Relaxed surfaces of Sb2O3 (Fd-3m)

Miller indices refer to the conventional cell with roughly a = 11.2 Å. A slab's termination, or an adsorbate's site, needn't be the most stable one. Unless it was free, the lattice is the bulk crystal's, which may come from another functional.

A (111) slab (24 O and 16 Sb atoms), relaxed in r2SCAN:
40
Lattice="7.9899 0 0 -3.9949 6.9194 0 0 0 24.8386" pbc="T T F"
O 5.363 1.388 7.148
O 3.892 3.944 7.14
O 2.47 1.412 7.186
Sb 3.919 0.154 7.65
Sb 2.106 3.299 7.642
Sb 5.687 3.278 7.603
Sb 3.962 6.905 7.743
O -0.047 1.696 8.762
O -2.561 6.032 8.768
O 2.51 6.064 8.798
O 5.378 3.103 9.547
O 3.936 0.537 9.589
O 2.444 3.127 9.583
Sb 3.922 2.258 10.587
Sb -0.032 2.099 10.702
Sb -2.206 5.848 10.708
Sb 2.181 5.876 10.74
O 1.429 0.832 11.156
O 6.495 0.862 11.194
O 3.984 5.192 11.199
O 0.005 1.732 13.664
O -2.507 6.062 13.67
O 2.561 6.093 13.703
Sb 1.807 1.048 14.12
Sb 6.194 1.075 14.151
Sb 4.019 4.825 14.158
Sb 0.062 4.663 14.272
O -1.393 3.815 15.312
O 1.541 3.795 15.279
O 0.047 6.384 15.272
O 1.477 0.861 16.064
O 6.544 0.886 16.095
O 4.032 5.225 16.101
Sb 0.024 0.018 17.117
Sb 1.878 3.621 17.218
Sb 0.065 6.766 17.211
Sb -1.704 3.641 17.256
O 0.091 2.977 17.722
O -1.382 5.532 17.711
O 1.512 5.507 17.676

A (111) slab with H added as an adsorbate (1 H, 24 O and 16 Sb atoms, net moment 1 μB), relaxed in r2SCAN with the first 13 atoms held:
41
Lattice="7.9899 0 0 -3.9949 6.9194 0 0 0 24.8386" pbc="T T F"
O 2.508 1.448 5.907
O 5.422 1.448 5.895
O 3.966 3.974 5.893
Sb 3.968 0.211 6.377
Sb 2.168 3.332 6.375
Sb 5.766 3.33 6.365
Sb 3.97 6.905 6.483
O -0.024 1.69 7.508
O -2.544 6.055 7.51
O 2.505 6.059 7.523
O 3.972 0.584 8.318
O 2.492 3.148 8.316
O 5.445 3.144 8.306
Sb 3.971 2.295 9.327
Sb -0.01 2.11 9.442
Sb -2.184 5.873 9.449
Sb 2.198 5.882 9.475
O 1.451 0.851 9.907
O 6.518 0.865 9.934
O 4.005 5.206 9.929
O -0.002 1.752 12.401
O -2.528 6.093 12.413
O 2.552 6.071 12.449
Sb 1.81 1.075 12.86
Sb 6.195 1.062 12.858
Sb 4.032 4.823 12.914
Sb 0.023 4.708 13.048
O -0.026 6.442 14.028
O 1.472 3.839 14.083
O -1.472 3.901 14.064
O 6.6 0.814 14.79
O 1.503 0.898 14.813
O 4.072 5.202 14.866
Sb 0.075 0.008 15.856
Sb 4.168 0.123 15.89
Sb -1.919 3.481 15.93
Sb 1.723 3.69 16.031
O 1.434 5.607 16.438
O -0.07 2.995 16.462
O -1.429 5.648 16.46
H -1.346 5.599 17.424

A (111) slab with H added as an adsorbate (1 H, 24 O and 16 Sb atoms, net moment 1 μB), relaxed in r2SCAN with the first 13 atoms held:
41
Lattice="7.9899 0 0 -3.9949 6.9194 0 0 0 24.8386" pbc="T T F"
O 2.508 1.448 5.907
O 5.422 1.448 5.895
O 3.966 3.974 5.893
Sb 3.968 0.211 6.377
Sb 2.168 3.332 6.375
Sb 5.766 3.33 6.365
Sb 3.97 6.905 6.483
O -0.024 1.69 7.508
O -2.544 6.055 7.51
O 2.505 6.059 7.523
O 3.972 0.584 8.318
O 2.492 3.148 8.316
O 5.445 3.144 8.306
Sb 3.973 2.293 9.33
Sb -0.031 2.106 9.445
Sb -2.188 5.863 9.443
Sb 2.191 5.888 9.478
O 1.43 0.837 9.926
O 6.492 0.874 9.902
O 4.002 5.216 9.938
O 0.009 1.746 12.402
O -2.49 6.091 12.505
O 2.564 6.099 12.465
Sb 1.835 1.1 12.738
Sb 4.017 4.829 12.896
Sb 0.043 4.693 13.023
Sb 6.232 1.055 13.056
O 1.56 3.869 13.993
O 0.023 6.412 14.042
O -1.336 3.781 14.1
O 1.529 1.178 14.761
O 6.778 0.745 14.924
H 0.544 1.161 14.884
O 4.107 5.044 14.864
Sb 1.902 3.4 15.882
Sb -1.69 3.633 16.041
Sb 0.053 6.771 15.969
O 1.598 5.497 16.357
Sb 3.599 6.204 16.384
O 0.121 3.059 16.542
O -1.35 5.531 16.502

A (111) slab with H added as an adsorbate (1 H, 24 O and 16 Sb atoms), relaxed in r2SCAN with the first 13 atoms held:
41
Lattice="7.9899 0 0 -3.9949 6.9194 0 0 0 24.8386" pbc="T T F"
O 2.508 1.448 5.907
O 5.422 1.448 5.895
O 3.966 3.974 5.893
Sb 3.968 0.211 6.377
Sb 2.168 3.332 6.375
Sb 5.766 3.33 6.365
Sb 3.97 6.905 6.483
O -0.024 1.69 7.508
O -2.544 6.055 7.51
O 2.505 6.059 7.523
O 3.972 0.584 8.318
O 2.492 3.148 8.316
O 5.445 3.144 8.306
Sb 3.972 2.294 9.328
Sb -0.025 2.084 9.448
Sb -2.203 5.868 9.455
Sb 2.166 5.858 9.461
O 1.447 0.845 9.917
O 6.502 0.835 9.926
O 3.979 5.206 9.926
O -2.535 6.082 12.42
O -0.035 1.694 12.485
O 2.518 6.039 12.466
Sb 6.138 1.019 12.893
Sb 1.803 1.058 12.901
Sb 4.02 4.803 12.89
Sb 0.017 4.58 12.999
O 1.47 3.736 14.046
O -1.502 3.794 14.018
O -0.018 6.306 13.984
O 1.459 0.874 14.844
O 6.467 0.716 14.887
O 4.084 5.165 14.85
Sb 4.293 0.019 15.808
Sb -1.956 3.473 15.892
Sb -3.928 6.853 15.89
Sb 1.716 3.543 15.992
O -0.117 2.958 16.438
O -1.455 5.521 16.415
O 1.479 5.465 16.415
H -1.342 5.495 17.376

A (111) slab (24 O and 16 Sb atoms), relaxed in r2SCAN with the first 13 atoms held:
40
Lattice="7.9899 0 0 -3.9949 6.9194 0 0 0 24.8386" pbc="T T F"
O 2.508 1.448 5.907
O 5.422 1.448 5.895
O 3.966 3.974 5.893
Sb 3.968 0.211 6.377
Sb 2.168 3.332 6.375
Sb 5.766 3.33 6.365
Sb 3.97 6.905 6.483
O -0.024 1.69 7.508
O -2.544 6.055 7.51
O 2.505 6.059 7.523
O 3.972 0.584 8.318
O 2.492 3.148 8.316
O 5.445 3.144 8.306
Sb 3.972 2.294 9.327
Sb -0.021 2.082 9.451
Sb -2.203 5.862 9.453
Sb 2.165 5.863 9.464
O 1.451 0.839 9.916
O 6.498 0.841 9.923
O 3.977 5.206 9.924
O -0.014 1.694 12.418
O -2.534 6.063 12.418
O 2.512 6.061 12.418
Sb 1.798 1.04 12.882
Sb 6.166 1.038 12.884
Sb 3.985 4.82 12.884
Sb -0.012 4.607 13.01
O -1.49 3.754 14.024
O 1.464 3.753 14.026
O -0.011 6.314 14.025
O 1.459 0.845 14.825
O 6.507 0.841 14.826
O 3.985 5.213 14.826
Sb 3.985 6.913 15.857
Sb -1.812 3.571 15.966
Sb 1.786 3.565 15.966
Sb -0.008 6.687 15.965
O -0.014 2.924 16.441
O 1.446 5.447 16.441
O -1.466 5.451 16.439
